Relaxed point defects in Ag3SbSe2S2 (C2)

Each is one defect in a periodic cell, named by the atoms that it adds and removes. Nearby atoms may have rearranged, and its site needn't be the most stable one. Unless it was free, the lattice is the bulk crystal's, which may come from another functional.

One Se vacancy (Ag18S12Sb6Se11, charge -2), loosely relaxed in r2SCAN+rVV10:
47
Lattice="3.587 -8.5463 5.2606 3.587 8.5463 5.2606 -5.4551 0 11.0228" pbc="T T T"
S 0.541 -1.204 2.021
Ag 1.639 -0.287 4.022
Ag 3.548 -2.263 5.332
Se 1.399 3.723 5.549
Se 1.24 -1.298 6.285
Ag -0.632 -3.34 6.703
S 3.952 -4.145 7.058
S 4.054 1.383 7.248
S -2.288 -1.436 7.394
Ag -0.184 3.178 7.437
Sb 2.012 6.082 7.542
Sb 2.216 0.166 8.123
Sb 2.499 -5.708 8.222
S 0.49 -4.35 8.679
S 0.418 1.437 9.039
Ag 4.865 -2.9 9.061
Ag 4.905 2.888 9.068
Ag -1.232 -0.421 9.375
Se 2.869 4.545 9.477
Se 2.957 -1.326 10.022
Se -3.092 1.597 10.041
Ag 0.668 -2.582 10.512
Ag 0.772 3.541 10.659
Se 5.148 1.686 11.363
Se -1.379 -1.419 11.721
Se -1.479 4.489 11.667
Ag 3.136 0.144 12.235
Ag -3.532 -3.146 12.355
Ag -3.415 2.599 12.446
S 1.321 -4.123 12.611
S 1.212 1.712 12.655
Sb -0.498 0.248 13.444
Sb -0.502 -5.326 13.626
Sb -0.525 5.865 13.576
S 4.089 -1.025 14.215
S -2.31 -3.993 14.413
S -2.264 1.555 14.398
Ag 2.533 -2.954 14.532
Ag 2.613 2.341 14.688
Se 0.364 -1.299 15.28
Se 0.557 4.352 15.313
Ag 3.646 0.132 16.323
Ag -1.656 -8.034 16.402
Ag -1.55 3.271 16.362
Se 1.905 1.789 17.137
Ag 0.18 -0.496 17.715
S 1.356 -1.294 19.755

One Se vacancy (Ag18S12Sb6Se11, charge -1, atomic moments summing to 0.7 μB), loosely relaxed in r2SCAN+rVV10:
47
Lattice="3.587 -8.5463 5.2606 3.587 8.5463 5.2606 -5.4551 0 11.0228" pbc="T T T"
S 0.569 -1.234 1.975
Ag 1.647 -0.33 4.001
Ag 3.554 -2.287 5.351
Se 1.574 4.218 5.84
Se 1.243 -1.312 6.269
Ag -0.635 -3.327 6.81
S 3.951 -4.18 7.072
S 4.037 1.431 7.234
S -2.274 -1.419 7.369
Ag -0.2 3.2 7.4
Sb 2.118 6.065 7.764
Sb 2.209 0.183 8.081
Sb 2.485 -5.71 8.263
S 0.501 -4.352 8.746
Ag 4.885 -2.856 8.932
S 0.417 1.461 8.983
Ag 5.005 2.786 9.11
Ag -1.219 -0.412 9.363
Se 2.966 4.48 9.611
Se 2.955 -1.31 9.959
Se -3.08 1.582 10.005
Ag 0.65 -2.501 10.522
Ag 0.772 3.518 10.678
Se 5.144 1.638 11.439
Se -1.418 -1.373 11.724
Se -1.482 4.463 11.676
Ag 3.1 0.111 12.18
Ag -3.488 -3.209 12.362
Ag -3.43 2.576 12.372
S 1.281 -4.131 12.55
S 1.204 1.693 12.644
Sb -0.509 0.258 13.46
Sb -0.504 -5.362 13.579
Sb -0.52 5.891 13.552
S 3.963 -1.113 14.179
S -2.284 -4.03 14.419
S -2.321 1.554 14.365
Ag 2.424 -3.055 14.545
Ag 2.568 2.357 14.675
Se 0.339 -1.301 15.287
Se 0.547 4.37 15.285
Ag 3.643 0.1 16.284
Ag -1.572 3.201 16.277
Ag -1.681 -8.007 16.357
Se 1.893 1.753 17.099
Ag 0.158 -0.472 17.717
S 1.376 -1.254 19.738

One Ag vacancy (Ag17S12Sb6Se12, charge -1), loosely relaxed in r2SCAN+rVV10:
47
Lattice="3.587 -8.5463 5.2606 3.587 8.5463 5.2606 -5.4551 0 11.0228" pbc="T T T"
S 0.405 -1.261 1.891
Ag 1.591 -0.256 3.864
Se -0.477 1.543 4.534
Ag 3.642 -2.404 5.348
Se 1.358 -1.314 6.201
Se 1.347 4.364 6.202
Ag -0.668 -3.112 6.898
Ag -0.671 2.516 6.908
S 4.161 -4.272 7.107
S 3.995 1.565 7.121
S -2.337 -1.307 7.425
Sb 2.3 -5.411 7.984
Sb 2.206 0.247 8.007
Sb 2.229 5.927 7.992
S 0.476 -4.127 8.885
S 0.402 1.507 8.92
Ag 5.141 -3.172 9.096
Ag 5.093 2.595 9.123
Ag -1.644 0.016 9.419
Se 3.2 -1.264 9.774
Se 3.038 4.361 9.817
Se -3.251 1.906 10.369
Ag 0.867 -8.012 10.752
Ag 1.026 -2.356 10.779
Ag 0.758 3.39 10.811
Se 4.937 1.566 11.494
Se -1.223 -1.317 11.658
Se -1.55 4.28 11.79
Ag 2.919 -0.287 12.14
Ag -3.32 -2.979 12.356
S 1.334 -4.145 12.708
S 1.332 1.569 12.708
Sb -0.511 0.266 13.517
Sb -0.552 5.885 13.492
Sb -0.477 -5.426 13.589
S 4.009 -1.326 14.138
S -2.357 1.579 14.149
S -2.324 -4.107 14.347
Ag 2.432 2.588 14.72
Ag 2.465 -3.195 14.772
Se 0.381 -1.315 15.303
Se 0.349 4.379 15.326
Ag -1.937 3.262 16.116
Ag -1.865 -7.968 16.218
Se 2.236 1.523 17.075
Ag 0.159 -0.311 17.661
S 1.311 -1.28 19.675

One interstitial S atom (Ag18S13Sb6Se12, charge -2), loosely relaxed in r2SCAN+rVV10:
49
Lattice="3.587 -8.5463 5.2606 3.587 8.5463 5.2606 -5.4551 0 11.0228" pbc="T T T"
S 0.428 -1.186 1.918
Ag 1.625 -0.306 3.978
Se -0.493 1.53 4.536
Ag 3.355 3.402 5.006
Ag 3.304 -7.898 5.453
Se 1.391 -1.443 6.232
Se 1.291 4.474 6.232
Ag -0.824 -3.346 6.865
Ag -0.72 2.658 6.87
S 3.915 1.72 7.029
S 4.041 -4.369 7.053
S -2.116 -1.31 7.36
Sb 2.277 0.25 7.904
Sb 2.171 -5.469 8.03
Sb 2.254 6.002 8.002
S 0.494 1.586 8.783
S 0.514 -4.003 8.903
Ag 4.986 -3.264 9.048
Ag 5.284 2.413 9.067
Ag -0.99 -0.328 9.415
Se 3.365 4.499 9.705
Se 3.099 -1.225 9.795
Se -3.504 1.047 9.776
Ag 1.208 3.353 10.576
Ag 0.867 -2.08 10.761
Ag 0.945 -8.022 10.971
Se 4.641 1.694 11.523
Se -1.179 3.751 11.531
Se -1.374 -1.292 11.809
Ag -3.461 2.226 12.085
Ag -3.407 -3.066 12.34
Ag 2.87 -0.382 12.266
S -1.964 5.624 12.394
S 1.348 -3.91 12.485
S 1.202 1.452 12.611
Sb -0.36 -5.304 13.514
Sb -0.424 0.08 13.76
S 4.013 -1.373 14.238
Ag 2.066 3.078 14.244
Sb -0.474 6.927 14.203
S -2.335 -4.126 14.313
S -2.336 1.521 14.258
Ag 2.622 -3.491 14.562
Se 0.064 4.594 15.194
Se 0.608 -1.486 15.853
Ag -1.838 -2.395 16.207
Se 2.36 1.933 16.724
Ag 0.591 0.331 17.835
S 0.698 -1.015 19.916

One interstitial S atom (Ag18S13Sb6Se12, charge -1, atomic moments summing to 0.7 μB), relaxed in r2SCAN+rVV10:
49
Lattice="3.587 -8.5463 5.2606 3.587 8.5463 5.2606 -5.4551 0 11.0228" pbc="T T T"
S 0.446 -1.196 1.872
Ag 1.58 -0.333 3.946
Se -0.469 1.553 4.536
Ag 3.417 3.498 5.119
Ag 3.462 -7.824 5.441
Se 1.37 -1.43 6.23
Se 1.259 4.497 6.233
Ag -0.831 -3.35 6.888
Ag -0.734 2.637 6.851
S 4.068 -4.197 7.116
S 3.884 1.731 7.081
S -2.094 -1.288 7.379
Sb 2.233 0.249 7.933
Sb 2.222 -5.41 8.037
Sb 2.25 6.026 7.997
S 0.472 1.604 8.801
S 0.467 -4.062 8.93
Ag 5.095 -3.084 9.105
Ag 5.213 2.383 9.119
Ag -1.005 -0.304 9.413
Ag -0.965 4.951 9.474
Se 3.455 4.585 9.703
Se 3.024 -1.264 9.818
Se -3.316 1.374 9.868
Ag 1.314 3.375 10.467
Ag 0.802 -2.238 10.825
Ag 0.958 -8.105 10.85
Se 4.717 1.654 11.575
Se -1.494 -1.306 11.723
Se -0.887 3.754 11.789
Ag -3.398 2.478 12.191
Ag 2.91 -0.421 12.264
S -1.876 5.672 12.305
Ag -3.439 -3.186 12.436
S 1.253 1.449 12.551
S 1.259 -4.057 12.704
Sb -0.517 -5.48 13.416
Sb -0.556 0.231 13.517
Sb -0.517 6.764 14.055
S 3.956 -1.437 14.257
S -2.368 1.561 14.329
S -2.281 -4.213 14.391
Ag 2.121 2.904 14.355
Se 0.423 -1.238 15.322
Se 0.166 4.537 15.255
Ag -1.797 -2.289 16.242
Se 2.267 1.66 16.734
Ag 0.221 0.029 17.577
S 0.774 -0.844 19.848

One interstitial Se atom (Ag18S12Sb6Se13, charge -2), relaxed in r2SCAN+rVV10:
49
Lattice="3.587 -8.5463 5.2606 3.587 8.5463 5.2606 -5.4551 0 11.0228" pbc="T T T"
S 0.38 -0.982 1.793
Ag 1.253 0.106 3.903
Se -0.794 1.772 4.627
Ag 3.318 -2.33 5.092
Ag 3.356 -7.809 5.189
Ag 3.418 3.498 5.254
Se 1.157 -1.347 6.084
Se 1.246 4.536 6.252
Ag -0.934 -3.365 6.857
S 4.394 -3.966 7.025
S 3.92 1.59 7.091
Ag -0.697 2.729 7.051
S -2.223 -1.206 7.526
Sb 2.151 0.178 7.853
Sb 2.224 6.183 7.916
Sb 2.022 -5.02 8.12
S 0.607 1.658 8.927
S -0.011 -4.115 9.05
Ag 5.168 -2.943 9.185
Ag 4.97 2.411 9.195
Ag -1.167 -0.043 9.448
Ag -0.845 5.017 9.42
Se 3.534 4.879 9.599
Se 2.957 -1.426 9.658
Se -3.303 1.619 10.014
Ag 2.37 2.601 10.66
Ag 0.63 -2.257 10.753
Ag 0.802 -8.176 10.855
Se 0.257 4.068 11.534
Se 4.739 1.654 11.668
Se -1.52 -1.123 11.782
Ag 2.784 -0.544 12.032
Ag -3.5 -2.919 12.303
Ag -3.714 2.214 12.455
S 1.218 -3.947 12.747
S 1.252 1.261 12.771
Sb -0.539 5.901 13.323
Sb -0.582 -5.341 13.509
Sb -0.589 0.13 13.812
S 3.916 -1.289 14.128
S -2.512 -4.179 14.28
S -2.354 1.711 14.406
Ag 2.058 2.482 14.712
Se 0.172 4.43 15.279
Se 0.348 -1.602 15.629
Se 0.985 -3.703 17.073
Se 2.194 1.536 17.054
Ag 0.197 -0.178 17.818
S 1.412 -1.196 19.734

One interstitial Ag atom (Ag19S12Sb6Se12, charge +1), loosely relaxed in r2SCAN+rVV10:
49
Lattice="3.587 -8.5463 5.2606 3.587 8.5463 5.2606 -5.4551 0 11.0228" pbc="T T T"
S 0.414 -1.283 1.873
Ag 1.577 -0.422 3.899
Se -0.412 1.573 4.489
Ag 3.541 -7.953 5.292
Ag 3.511 3.237 5.319
Ag 3.497 -2.276 5.364
Se 1.323 4.351 6.222
Se 1.219 -1.304 6.265
Ag -0.763 -3.231 6.877
Ag -0.644 2.549 6.895
S 4.056 -4.147 7.118
S 4.049 1.453 7.156
S -2.427 -1.44 7.463
Sb 2.23 -5.415 7.979
Sb 2.201 0.219 8.031
Sb 2.246 5.909 7.988
S 0.448 -4.104 8.893
S 0.424 1.541 8.914
Ag 5.108 -3.176 9.145
Ag 5.128 2.524 9.134
Ag -1.222 -0.29 9.343
Se 3.115 -1.338 9.791
Se 3.103 4.346 9.784
Se -3.229 1.488 10.039
Ag 0.832 -7.272 10.671
Ag 0.872 -2.289 10.785
Ag 0.832 3.406 10.778
Se 4.868 1.553 11.507
Se -1.394 -1.338 11.711
Se -1.444 4.309 11.799
Ag 2.857 -0.317 12.107
Ag -3.467 2.46 12.392
Ag -3.38 -3.106 12.514
S 1.272 1.546 12.63
S 1.298 -4.155 12.674
Sb -0.531 0.254 13.482
Sb -0.508 -5.394 13.616
Sb -0.586 5.787 13.701
S 4.03 -1.3 14.067
S -2.339 1.487 14.402
S -2.31 -4.125 14.507
Ag 2.316 2.675 14.568
Ag 2.528 -3.302 14.667
Se 0.304 -1.407 15.251
Se 0.317 4.277 15.487
Ag 2.758 -0.957 16.353
Se 2.104 1.687 17.024
Ag 0.147 -0.467 17.668
S 1.27 -1.312 19.735

One interstitial Sb atom (Ag18S12Sb7Se12, charge +3), relaxed in r2SCAN+rVV10:
49
Lattice="3.587 -8.5463 5.2606 3.587 8.5463 5.2606 -5.4551 0 11.0228" pbc="T T T"
S 0.437 -1.234 1.903
Ag 1.585 -0.36 3.935
Se -0.466 1.505 4.571
Ag 3.567 -7.932 5.324
Ag 3.288 -2.371 5.423
Ag 3.547 3.122 5.389
Se 1.416 4.45 6.061
Se 1.103 -1.239 6.287
Ag -0.649 -3.363 6.848
Ag -0.497 2.792 6.901
S 4.074 -4.164 7.124
S 4.069 1.351 7.176
S -2.32 -1.613 7.553
Sb 2.276 -5.448 8.03
Sb 2.389 5.802 7.96
Sb 2.161 0.229 8.061
S 0.499 -4.121 8.918
S 0.432 1.635 8.911
Ag 5.046 -2.873 8.997
Ag 5.122 2.359 9.17
Ag -1.173 -0.191 9.27
Se 3.134 4.218 9.775
Se 3.034 -1.311 9.864
Se -3.189 1.483 10.076
Ag 0.732 -2.198 10.72
Ag 0.802 3.415 10.812
Ag 0.834 -7.071 10.871
Se -1.498 -1.248 11.65
Se 4.891 1.514 11.563
Se -1.397 4.66 11.64
Ag 2.811 -0.182 12.148
Ag -3.333 2.574 12.368
S 1.088 -4.199 12.501
Ag -3.306 -3.008 12.645
S 1.183 1.597 12.675
Sb -0.597 0.24 13.485
Sb -0.572 -5.434 13.685
Sb -0.533 5.718 13.9
S 4.03 -1.39 13.989
Ag 2.701 -3.57 14.211
S -2.352 1.554 14.393
Ag 2.342 2.7 14.541
S -2.402 -4.217 14.571
Se 0.115 -1.548 15.204
Se 0.373 4.207 15.659
Sb 2.852 -1.176 16.266
Se 2.056 1.663 17.041
Ag 0.036 -0.624 17.637
S 1.399 -1.193 19.668

S in place of one Ag atom (Ag17S13Sb6Se12, charge +1), loosely relaxed in r2SCAN+rVV10:
48
Lattice="3.587 -8.5463 5.2606 3.587 8.5463 5.2606 -5.4551 0 11.0228" pbc="T T T"
S 0.34 -1.249 1.8
Ag 1.381 -0.583 3.958
Se -0.605 1.369 4.664
Ag 3.575 3.541 5.415
Se 1.594 -1.597 6.294
Se 1.243 4.389 6.278
Ag -0.664 -3.194 6.896
Ag -0.732 2.486 6.968
S 4.053 1.545 7.082
S -2.307 -1.364 7.349
S 4.5 -4.631 7.353
Sb 2.282 0.207 7.979
Sb 2.179 5.981 8.003
Sb 2.197 -5.528 8.173
S 0.479 -4.066 8.941
S 0.477 1.461 8.887
Ag 5.126 2.622 9.069
Ag 5.331 -3.127 9.25
Ag -1.521 -0.067 9.303
Se 3.246 -1.331 9.762
Se 3.082 4.397 9.769
Se -3.212 1.857 10.042
Ag 0.825 3.429 10.72
Ag 0.675 -8.058 10.823
Ag 0.958 -2.187 10.78
Se 4.96 1.64 11.466
Se -1.324 -1.176 11.663
Se -1.499 4.253 11.709
Ag 2.999 -0.228 12.045
Ag -3.343 -2.967 12.325
S 1.35 -4.054 12.606
S 1.439 1.666 12.571
S -3.79 2.015 13.068
Sb -0.488 -5.328 13.403
Sb -0.427 0.426 13.409
Sb -0.536 5.886 13.438
S 3.95 -1.277 14.111
S -2.298 -4.06 14.328
S -2.564 1.559 14.634
Ag 2.436 -3.177 14.725
Ag 2.398 2.653 14.653
Se 0.519 -1.169 15.166
Se 0.322 4.375 15.297
Ag -1.735 -2.19 15.992
Ag -1.881 -7.873 16.069
Se 2.095 1.619 16.986
Ag 0.15 -0.364 17.554
S 1.324 -1.243 19.561

S in place of one Ag atom (Ag17S13Sb6Se12, charge +2, atomic moments summing to 0.8 μB), loosely relaxed in r2SCAN+rVV10:
48
Lattice="3.587 -8.5463 5.2606 3.587 8.5463 5.2606 -5.4551 0 11.0228" pbc="T T T"
S 0.364 -1.287 1.822
Ag 1.362 -0.577 3.979
Se -0.579 1.36 4.671
Ag 3.593 3.559 5.377
Se 1.672 -1.602 6.294
Se 1.264 4.355 6.295
Ag -0.767 2.521 6.944
Ag -0.601 -3.02 7.024
S 4.02 1.587 7.105
S 4.529 -4.668 7.316
S -2.361 -1.305 7.339
Sb 2.273 0.217 7.99
Sb 2.177 5.967 8.006
Sb 2.245 -5.583 8.136
S 0.555 -4.107 8.933
S 0.416 1.435 8.854
Ag 4.95 2.784 9.098
Ag 5.262 -3.169 9.246
Ag -1.551 -0.129 9.353
Se 3.217 -1.338 9.771
Se 3.005 4.47 9.894
Se -3.204 1.841 10.05
Ag 0.746 3.373 10.656
Ag 0.664 -8.028 10.763
Ag 0.951 -2.171 10.797
Se 5.065 1.571 11.403
Se -1.341 -1.212 11.697
Se -1.495 4.239 11.722
Ag 3.049 -0.164 12.035
Ag -3.388 -3.044 12.301
S 1.451 1.684 12.543
S 1.331 -4.038 12.621
S -3.759 1.962 13.06
Sb -0.499 -5.332 13.399
Sb -0.394 0.428 13.396
Sb -0.541 5.88 13.443
S 3.943 -1.286 14.089
S -2.301 -4.058 14.339
S -2.516 1.548 14.618
Ag 2.458 2.625 14.625
Ag 2.386 -3.148 14.75
Se 0.56 -1.102 15.205
Se 0.367 4.357 15.274
Ag -1.684 -2.173 15.947
Ag -1.815 -7.959 16.019
Se 2.081 1.621 16.973
Ag 0.119 -0.304 17.604
S 1.28 -1.293 19.561

S in place of one Sb atom (Ag18S13Sb5Se12, charge +1), loosely relaxed in r2SCAN+rVV10:
48
Lattice="3.587 -8.5463 5.2606 3.587 8.5463 5.2606 -5.4551 0 11.0228" pbc="T T T"
S 0.426 -1.315 1.881
Ag 1.448 -0.234 3.885
Se -0.502 1.609 4.368
Ag 3.497 -7.993 5.281
Se 1.338 -1.251 6.232
Se 1.363 4.363 6.21
Ag -0.678 2.499 6.72
Ag -0.618 -3.158 6.95
S 4.086 1.608 7.198
S 3.713 -4.264 7.265
S -2.271 -1.317 7.387
S 2.222 -5.401 8.026
Sb 2.229 0.356 8.008
Sb 2.22 5.926 8.015
S 0.728 -4.267 8.799
S 0.368 1.594 8.836
Ag 5.073 -3.157 9.097
Ag 5.11 2.52 9.323
Ag -1.228 -0.272 9.412
Se 3.134 -1.237 9.795
Se 3.085 4.377 9.835
Se -3.26 1.538 10.104
Ag 0.931 -8.001 10.717
Ag 0.802 3.398 10.776
Ag 0.968 -2.25 10.884
Se -1.353 -1.333 11.749
Se 4.937 1.584 11.663
Se -1.468 4.38 11.776
Ag 2.987 -0.247 12.137
Ag -3.406 -3.158 12.386
Ag -3.529 2.612 12.449
S 1.323 -4.185 12.666
S 1.309 1.578 12.661
Sb -0.507 -5.46 13.531
Sb -0.501 0.276 13.52
Sb -0.503 5.947 13.525
S 4.004 -1.324 14.152
S -2.329 -4.176 14.409
S -2.31 1.573 14.397
Ag 2.493 2.621 14.62
Ag 2.397 -3.174 14.688
Se 0.377 -1.308 15.303
Se 0.463 4.401 15.293
Ag -1.952 -2.206 16.126
Ag -1.811 3.408 16.261
Se 2.251 1.53 16.964
Ag 0.21 -0.275 17.646
S 1.265 -1.321 19.669

Se in place of one Ag atom (Ag17S12Sb6Se13, charge +3), loosely relaxed in r2SCAN+rVV10:
48
Lattice="3.587 -8.5463 5.2606 3.587 8.5463 5.2606 -5.4551 0 11.0228" pbc="T T T"
S 0.37 -1.321 1.906
Ag 1.317 -0.257 3.963
Se -0.634 1.461 4.737
Se 1.64 -1.52 6.186
Se 1.345 4.359 6.24
Ag -0.578 -2.867 7.045
Ag -0.665 2.687 7.021
S 3.989 1.628 7.128
S 4.449 -4.626 7.249
S -2.374 -1.217 7.352
Sb 2.258 0.222 7.965
Sb 2.169 5.926 8.039
Sb 2.241 -5.631 8.07
S 0.56 -4.135 8.839
S 0.419 1.446 8.87
Ag 5.157 -3.145 9.159
Ag 4.868 2.805 9.16
Ag -1.378 -0.242 9.385
Se 3.117 -1.389 9.74
Se -3.162 1.751 9.972
Se 2.956 4.457 9.97
Ag 0.615 -8.059 10.69
Ag 0.825 -2.182 10.742
Ag 0.702 3.348 10.7
Se 5.116 1.454 11.37
Se -1.441 -1.236 11.762
Se -1.472 4.296 11.794
Ag 3.057 -0.208 12.021
Ag -3.456 -3.112 12.383
S 1.268 -4.011 12.599
S 1.431 1.625 12.554
Se -3.638 1.892 12.873
Sb -0.539 -5.34 13.386
Sb -0.328 0.307 13.453
Sb -0.509 5.934 13.486
S 3.92 -1.345 14.087
S -2.319 -4.098 14.397
Ag 2.489 2.59 14.602
Ag 2.335 -3.238 14.735
S -2.268 1.548 14.665
Se 0.598 -1.164 15.302
Se 0.481 4.444 15.306
Ag -1.737 -8.036 16.035
Ag -1.68 -2.189 15.953
Ag -1.796 3.602 16.302
Se 2.061 1.613 16.949
Ag 0.07 -0.247 17.649
S 1.256 -1.293 19.566

Se in place of one Ag atom (Ag17S12Sb6Se13, charge +1), loosely relaxed in r2SCAN+rVV10:
48
Lattice="3.587 -8.5463 5.2606 3.587 8.5463 5.2606 -5.4551 0 11.0228" pbc="T T T"
S 0.398 -1.333 1.924
Ag 1.59 -0.31 3.856
Se -0.446 1.53 4.58
Se 3.554 -7.537 5.331
Se 1.339 -1.29 6.223
Se 1.35 4.29 6.268
Ag -0.677 -3.128 6.87
Ag -0.679 2.47 6.955
S 3.97 -4.044 7.234
S 4.065 1.548 7.197
S -2.363 -1.351 7.337
Sb 2.242 0.25 8.036
Sb 2.256 5.844 8.044
Sb 2.212 -5.336 8.202
S 0.334 -4.102 8.954
S 0.434 1.526 8.953
Ag 5.196 -3.161 9.25
Ag 5.363 2.536 9.155
Ag -1.256 -0.314 9.295
Se 3.142 -1.296 9.824
Se 3.175 4.284 9.832
Se -3.153 1.642 9.954
Ag 0.864 -7.981 10.76
Ag 0.862 -2.22 10.753
Ag 0.867 3.47 10.757
Se 4.915 1.623 11.588
Se -1.404 -1.283 11.697
Se -1.456 4.252 11.676
Ag 2.95 -0.331 12.205
Ag -3.468 -3.126 12.29
Ag -3.7 2.514 12.399
S 1.364 -4.106 12.578
S 1.312 1.543 12.588
Sb -0.483 -5.374 13.364
Sb -0.506 0.267 13.486
Sb -0.542 5.824 13.456
S 4.08 -1.339 14.174
S -2.258 -4.068 14.303
S -2.319 1.581 14.335
Ag 2.411 -3.138 14.646
Ag 2.396 2.462 14.613
Se 0.398 -1.274 15.289
Se 0.396 4.321 15.266
Ag -1.858 -2.259 16.254
Ag -1.842 3.342 16.283
Se 2.174 1.498 16.974
Ag 0.156 -0.357 17.681
S 1.328 -1.379 19.614

Se in place of one Ag atom (Ag17S12Sb6Se13, charge +2, atomic moments summing to 0.7 μB), loosely relaxed in r2SCAN+rVV10:
48
Lattice="3.587 -8.5463 5.2606 3.587 8.5463 5.2606 -5.4551 0 11.0228" pbc="T T T"
S 0.369 -1.306 1.856
Ag 1.35 -0.441 3.976
Se -0.593 1.405 4.697
Se 1.607 -1.558 6.27
Se 1.326 4.357 6.254
Ag -0.622 -3.049 6.979
Ag -0.705 2.622 6.976
S 4.025 1.579 7.118
S 4.422 -4.586 7.296
S -2.315 -1.267 7.36
Sb 2.27 0.223 7.986
Sb 2.185 5.94 8.024
Sb 2.221 -5.608 8.113
S 0.542 -4.119 8.899
S 0.443 1.478 8.87
Ag 4.997 2.73 9.115
Ag 5.214 -3.101 9.207
Ag -1.364 -0.204 9.378
Se 3.139 -1.358 9.774
Se -3.169 1.782 9.939
Se 3.008 4.412 9.877
Ag 0.732 3.392 10.713
Ag 0.648 -8.054 10.751
Ag 0.821 -2.142 10.764
Se 5.047 1.512 11.416
Se -1.455 -1.188 11.755
Se -1.487 4.354 11.761
Ag 3 -0.215 12.062
Ag -3.44 -3.108 12.34
S 1.287 -4.016 12.573
S 1.392 1.653 12.571
Se -3.667 1.967 12.861
Sb -0.535 -5.32 13.367
Sb -0.386 0.353 13.467
Sb -0.508 5.951 13.478
S 3.95 -1.318 14.101
S -2.308 -4.068 14.373
Ag 2.486 2.584 14.613
Ag 2.394 -3.23 14.686
S -2.349 1.518 14.677
Se 0.562 -1.182 15.25
Se 0.434 4.416 15.276
Ag -1.725 -2.165 15.99
Ag -1.782 -7.932 16.059
Ag -1.817 3.564 16.331
Se 2.064 1.609 16.954
Ag 0.102 -0.323 17.617
S 1.293 -1.251 19.592

Se in place of one Sb atom (Ag18S12Sb5Se13, charge +1), relaxed in r2SCAN+rVV10:
48
Lattice="3.587 -8.5463 5.2606 3.587 8.5463 5.2606 -5.4551 0 11.0228" pbc="T T T"
S 0.436 -1.28 1.886
Ag 1.527 -0.279 3.914
Se -0.431 1.543 4.477
Ag 3.53 -2.266 5.23
Ag 3.497 -7.975 5.256
Se 1.309 -1.268 6.244
Se 1.356 4.381 6.238
Ag -0.69 2.508 6.805
Ag -0.657 -3.164 6.913
S 3.861 -4.155 7.212
S 4.062 1.586 7.155
S -2.283 -1.307 7.384
Se 2.214 -5.415 8.014
Sb 2.225 0.334 8.008
Sb 2.224 5.968 8.017
S 0.577 -4.145 8.839
S 0.392 1.58 8.882
Ag 5.105 -3.176 9.129
Ag 5.136 2.518 9.237
Ag -1.216 -0.289 9.404
Se 3.159 -1.251 9.785
Se 3.096 4.397 9.804
Se -3.255 1.531 10.089
Ag 0.941 -7.974 10.757
Ag 0.936 -2.264 10.783
Ag 0.829 3.404 10.769
Se 4.863 1.511 11.545
Se -1.345 -1.339 11.746
Se -1.428 4.382 11.756
Ag 2.904 -0.295 12.118
Ag -3.413 -3.14 12.393
Ag -3.487 2.619 12.42
S 1.316 -4.174 12.667
S 1.307 1.571 12.674
Sb -0.507 -5.46 13.527
Sb -0.503 0.269 13.529
Sb -0.505 5.946 13.523
S 4.007 -1.286 14.149
S -2.325 -4.171 14.397
S -2.312 1.572 14.389
Ag 2.47 2.624 14.645
Ag 2.404 -3.146 14.669
Se 0.353 -1.325 15.309
Se 0.424 4.399 15.303
Ag -1.831 3.407 16.28
Se 2.244 1.522 16.972
Ag 0.201 -0.296 17.656
S 1.271 -1.317 19.675

Ag in place of one S atom (Ag19S11Sb6Se12, charge +1), loosely relaxed in r2SCAN+rVV10:
48
Lattice="3.587 -8.5463 5.2606 3.587 8.5463 5.2606 -5.4551 0 11.0228" pbc="T T T"
S 0.439 -1.389 1.988
Ag 1.444 -0.353 4.068
Se -0.502 1.526 4.453
Se 1.652 -1.611 6.327
Se 1.387 4.217 6.27
Ag -0.799 2.562 6.756
Ag -0.639 -3.07 7.032
S 3.996 1.514 7.196
S -2.472 -1.375 7.289
Sb 2.626 -5.177 7.965
Sb 2.223 0.193 8.07
Sb 2.182 5.873 8.059
S 0.25 1.372 8.701
S 0.58 -4.23 8.867
Ag 4.935 2.727 9.149
Ag -1.233 -0.571 9.308
Ag 5.009 -2.587 9.668
Se -3.188 1.466 9.903
Se 2.887 4.331 9.932
Se 2.883 -1.114 10.132
Ag 0.568 3.219 10.553
Ag 0.776 -7.909 10.657
Ag 0.649 -2.434 10.734
Se 5.249 1.722 11.509
Se -1.526 -1.325 11.746
Se -1.73 4.385 11.844
Ag -3.384 2.117 12.336
Ag -3.486 -3.292 12.41
Ag 3.226 0.262 12.457
S 1.185 1.742 12.546
S 1.261 -4.125 12.681
Sb -0.517 0.309 13.4
Sb -0.55 -5.445 13.488
Sb -0.582 5.889 13.583
S 3.966 -1.357 14.173
S -2.273 -4.118 14.478
S -2.345 1.47 14.454
Ag 2.54 2.478 14.539
Ag 2.384 -3.25 14.746
Se 0.582 -1.134 15.154
Se 0.433 4.326 15.309
Ag -1.721 -2.045 15.919
Ag -1.745 -8.156 16.322
Ag -1.814 3.347 16.259
Se 2.095 1.587 16.944
Ag 0.051 -0.369 17.54
Ag -0.638 -3.679 18.017
S 1.205 -1.228 19.582
